Relaxed point defects in CdBe4Te5 (I-4m2)

Each is one defect in a periodic cell, named by the atoms that it adds and removes. Nearby atoms may have rearranged, and its site needn't be the most stable one. Unless it was free, the lattice is the bulk crystal's, which may come from another functional.

Na in place of one Cd atom (Be72Cd17NaTe90, atomic moments summing to 0.7 μB), relaxed in r2SCAN+rVV10:
180
Lattice="-12.2219 -12.2219 0 -2.037 -10.1849 14.8058 -16.2958 8.1479 0" pbc="T T T"
Cd -12.221 -8.276 0.031
Cd -16.288 -8.162 -0.001
Cd -16.306 -4.066 0.003
Cd -12.221 -4.113 0.004
Cd -4.067 -4.053 0
Cd -24.459 -0.02 0.001
Cd -20.381 0.007 0.003
Cd -16.301 0.036 0.003
Cd -12.237 4.089 -0.001
Cd -8.152 4.075 0
Cd -16.302 4.199 0.031
Te -16.279 -10.2 1.885
Te -12.218 -6.163 1.876
Te -24.458 -6.095 1.883
Te -20.372 -6.106 1.884
Te -16.293 -6.113 1.882
Te -8.148 -6.122 1.88
Te -24.456 -2.057 1.886
Te -12.218 -2.058 1.877
Te -20.374 -2.035 1.886
Te -16.297 -2.013 1.882
Te -8.145 -2.037 1.88
Te -4.063 -2.017 1.887
Te -12.223 2.036 1.876
Te -8.145 2.032 1.882
Te -20.371 2.051 1.883
Te -16.298 2.084 1.874
Te -12.22 -10.225 2.01
Te -16.297 6.145 2.016
Be -18.322 -10.188 3.23
Be -22.415 -6.105 3.231
Be -18.333 -6.108 3.236
Be -14.254 -6.118 3.236
Be -10.182 -6.118 3.237
Be -6.112 -6.108 3.238
Be -22.416 -2.04 3.236
Be -18.336 -2.033 3.239
Be -14.256 -2.035 3.234
Be -10.18 -2.04 3.235
Be -6.104 -2.03 3.232
Be -18.334 2.048 3.238
Be -14.26 2.045 3.234
Be -10.184 2.036 3.234
Be -14.26 -10.169 3.282
Be -10.178 -10.168 3.283
Be -26.474 -6.125 3.283
Be -2.044 -2.05 3.285
Te -18.334 -12.22 4.632
Te -22.404 -8.148 4.622
Te -18.332 -8.148 4.624
Te -6.113 -8.146 4.626
Te -22.41 -4.074 4.632
Te -18.335 -4.071 4.629
Te -14.255 -4.073 4.624
Te -10.185 -4.076 4.625
Te -6.11 -4.068 4.626
Te -18.332 0.006 4.625
Te -14.261 0.003 4.624
Te -10.18 -0.003 4.625
Te -14.272 -12.22 4.668
Te -10.176 -12.221 4.663
Te -26.47 -8.165 4.656
Te -14.27 -8.132 4.658
Te -10.173 -8.13 4.658
Te -2.052 -4.088 4.66
Be -20.367 -12.223 6.021
Be -16.305 -12.221 6.037
Be -12.221 -12.221 6.034
Be -28.517 -8.154 6.026
Be -24.432 -8.156 6.022
Be -20.369 -8.15 6.013
Be -16.305 -8.141 6.028
Be -12.219 -8.145 6.024
Be -8.139 -8.139 6.028
Be -24.439 -4.076 6.032
Be -20.374 -4.072 6.016
Be -16.294 -4.074 6.011
Be -12.218 -4.075 6.013
Be -8.147 -4.069 6.012
Be -4.086 -4.081 6.032
Be -20.372 0 6.012
Be -16.296 0.001 6.013
Be -12.217 0.001 6.01
Te -16.3 -14.263 7.414
Te -12.219 -14.264 7.409
Te -24.431 -10.19 7.4
Te -20.371 -10.186 7.403
Te -16.298 -10.18 7.413
Te -12.222 -10.181 7.411
Te -8.15 -10.182 7.403
Te -24.448 -6.122 7.403
Te -20.374 -6.115 7.393
Te -16.295 -6.105 7.402
Te -12.211 -6.109 7.4
Te -8.153 -6.098 7.4
Te -4.082 -6.118 7.405
Te -20.373 -2.034 7.395
Te -16.288 -2.037 7.392
Te -12.214 -2.037 7.391
Te -8.149 -2.039 7.406
Te -16.29 2.033 7.403
Be -18.334 -14.262 8.797
Be -14.257 -14.263 8.794
Be -10.183 -14.263 8.797
Be -26.467 -10.182 8.78
Be -22.402 -10.186 8.797
Be -18.335 -10.182 8.794
Be -14.259 -10.182 8.797
Be -10.183 -10.184 8.793
Be -6.116 -10.184 8.782
Be -22.413 -6.122 8.779
Be -18.336 -6.112 8.778
Be -14.249 -6.114 8.777
Be -10.181 -6.108 8.797
Be -6.122 -6.103 8.782
Be -2.037 -6.114 8.78
Be -18.331 -2.038 8.772
Be -14.249 -2.038 8.776
Be -10.184 -2.037 8.791
Te -26.46 -12.215 10.144
Te -6.128 -8.136 10.146
Te -22.426 -4.087 10.144
Te -18.336 -4.079 10.144
Te -14.241 -4.082 10.146
Te -18.331 0.003 10.145
Te -18.331 -16.298 10.182
Te -14.259 -16.301 10.177
Te -22.404 -12.225 10.18
Te -18.335 -12.221 10.18
Te -14.26 -12.223 10.179
Te -10.184 -12.222 10.177
Te -26.48 -8.154 10.18
Te -22.401 -8.148 10.182
Te -18.334 -8.144 10.178
Te -14.261 -8.142 10.179
Te -10.184 -8.149 10.178
Te -10.183 -4.07 10.18
Be -28.495 -12.231 11.521
Be -4.093 -8.155 11.522
Be -20.394 -4.063 11.521
Be -16.278 -4.063 11.52
Be -20.368 -16.298 11.573
Be -16.291 -16.308 11.578
Be -12.224 -16.309 11.573
Be -24.447 -12.226 11.567
Be -20.37 -12.221 11.574
Be -16.297 -12.221 11.572
Be -12.22 -12.223 11.567
Be -8.143 -12.218 11.565
Be -8.141 -8.152 11.565
Be -24.441 -8.15 11.57
Be -20.365 -8.135 11.579
Be -16.3 -8.133 11.575
Be -12.221 -8.143 11.567
Be -12.226 -4.068 11.566
Te -4.042 -10.184 12.806
Te -16.333 -2.036 12.805
Te -16.287 -18.354 12.925
Te -12.231 -18.355 12.918
Te -24.475 -14.259 12.93
Te -20.389 -14.26 12.929
Te -16.298 -14.263 12.927
Te -12.224 -14.265 12.922
Te -8.142 -14.258 12.92
Te -24.455 -10.187 12.924
Te -20.375 -10.18 12.927
Te -16.298 -10.179 12.925
Te -12.208 -10.184 12.92
Te -8.122 -10.186 12.927
Te -20.365 -6.087 12.92
Te -16.31 -6.087 12.92
Te -12.231 -6.107 12.923
Te -8.145 -6.116 12.925
Cd -26.596 -14.26 14.754
Cd -22.44 -14.255 14.802
Cd -10.182 -14.264 14.804
Cd -14.251 -10.192 14.801
Cd -10.159 -10.186 14.796
Cd -6.003 -10.184 14.753
Na -18.337 -2.043 14.798
